Relaxed structures: AgAl3As2Se2

In AgAl3As2Se2, every As atom was replaced by P or Bi. Each began in the structure of AgAl3As2Se2, and the atoms and the lattice relaxed within its symmetry.

AgAl3As2Se2 (P-4m2), relaxed in HSE06 (VASP):
{"group": "P-4m2", "cell": {"a": 3.99, "c": 11.983}, "sites": [["Ag", "1a", 0, 0, 0], ["Al", "1d", 0, 0, 0.5], ["Al", "2f", 0.5, 0.5, 0.2628], ["As", "2g", 0, 0.5, 0.3809], ["Se", "2g", 0, 0.5, 0.8525]]}

AgAl3As2Se2 (P-4m2), relaxed in PBEsol (VASP):
{"group": "P-4m2", "cell": {"a": 3.995, "c": 11.804}, "sites": [["Ag", "1a", 0, 0, 0], ["Al", "1d", 0, 0, 0.5], ["Al", "2f", 0.5, 0.5, 0.2592], ["As", "2g", 0, 0.5, 0.3791], ["Se", "2g", 0, 0.5, 0.8585]]}

AgAl3As2Se2 (P-4m2), relaxed in r2SCAN+D4 (VASP):
{"group": "P-4m2", "cell": {"a": 3.975, "c": 11.903}, "sites": [["Ag", "1a", 0, 0, 0], ["Al", "1d", 0, 0, 0.5], ["Al", "2f", 0.5, 0.5, 0.2618], ["As", "2g", 0, 0.5, 0.3804], ["Se", "2g", 0, 0.5, 0.854]]}

AgAl3P2Se2 (P-4m2), relaxed in PBEsol (VASP):
{"group": "P-4m2", "cell": {"a": 3.9, "c": 11.703}, "sites": [["Ag", "1a", 0, 0, 0], ["Al", "1d", 0, 0, 0.5], ["Al", "2f", 0.5, 0.5, 0.2688], ["P", "2g", 0, 0.5, 0.384], ["Se", "2g", 0, 0.5, 0.8528]]}

AgAl3P2Se2 (P-4m2), relaxed in r2SCAN+D4 (VASP):
{"group": "P-4m2", "cell": {"a": 3.883, "c": 11.801}, "sites": [["Ag", "1a", 0, 0, 0], ["Al", "1d", 0, 0, 0.5], ["Al", "2f", 0.5, 0.5, 0.2708], ["P", "2g", 0, 0.5, 0.3851], ["Se", "2g", 0, 0.5, 0.8486]]}

AgAl3Bi2Se2 (P-4m2), relaxed in PBEsol (VASP):
{"group": "P-4m2", "cell": {"a": 4.297, "c": 12.098}, "sites": [["Ag", "1a", 0, 0, 0], ["Al", "1d", 0, 0, 0.5], ["Al", "2f", 0.5, 0.5, 0.2296], ["Bi", "2g", 0, 0.5, 0.3642], ["Se", "2g", 0, 0.5, 0.8764]]}

AgAl3Bi2Se2 (P-4m2), relaxed in r2SCAN (VASP):
{"group": "P-4m2", "cell": {"a": 4.297, "c": 12.253}, "sites": [["Ag", "1a", 0, 0, 0], ["Al", "1d", 0, 0, 0.5], ["Al", "2f", 0.5, 0.5, 0.2332], ["Bi", "2g", 0, 0.5, 0.3659], ["Se", "2g", 0, 0.5, 0.8712]]}

AgAl3Bi2Se2 (P-4m2), relaxed in r2SCAN+D4 (VASP):
{"group": "P-4m2", "cell": {"a": 4.281, "c": 12.193}, "sites": [["Ag", "1a", 0, 0, 0], ["Al", "1d", 0, 0, 0.5], ["Al", "2f", 0.5, 0.5, 0.2328], ["Bi", "2g", 0, 0.5, 0.3657], ["Se", "2g", 0, 0.5, 0.8716]]}

AgAl3P2Se2 (P-4m2), held on the lattice of AgAl3As2Se2, relaxed in HSE06 (VASP):
{"group": "P-4m2", "cell": {"a": 3.99, "c": 11.983}, "sites": [["Ag", "1a", 0, 0, 0], ["Al", "1d", 0, 0, 0.5], ["Al", "2f", 0.5, 0.5, 0.2734], ["P", "2g", 0, 0.5, 0.3863], ["Se", "2g", 0, 0.5, 0.8447]]}

AgAl3P2Se2 (P-4m2), held on the lattice of AgAl3As2Se2, relaxed in PBEsol (VASP):
{"group": "P-4m2", "cell": {"a": 3.995, "c": 11.804}, "sites": [["Ag", "1a", 0, 0, 0], ["Al", "1d", 0, 0, 0.5], ["Al", "2f", 0.5, 0.5, 0.2697], ["P", "2g", 0, 0.5, 0.3844], ["Se", "2g", 0, 0.5, 0.8513]]}

AgAl3P2Se2 (P-4m2), held on the lattice of AgAl3As2Se2, relaxed in r2SCAN (VASP):
{"group": "P-4m2", "cell": {"a": 3.989, "c": 11.946}, "sites": [["Ag", "1a", 0, 0, 0], ["Al", "1d", 0, 0, 0.5], ["Al", "2f", 0.5, 0.5, 0.2724], ["P", "2g", 0, 0.5, 0.3858], ["Se", "2g", 0, 0.5, 0.8461]]}

AgAl3P2Se2 (P-4m2), held on the lattice of AgAl3As2Se2, relaxed in r2SCAN+D4 (VASP):
{"group": "P-4m2", "cell": {"a": 3.975, "c": 11.903}, "sites": [["Ag", "1a", 0, 0, 0], ["Al", "1d", 0, 0, 0.5], ["Al", "2f", 0.5, 0.5, 0.2721], ["P", "2g", 0, 0.5, 0.3857], ["Se", "2g", 0, 0.5, 0.8466]]}
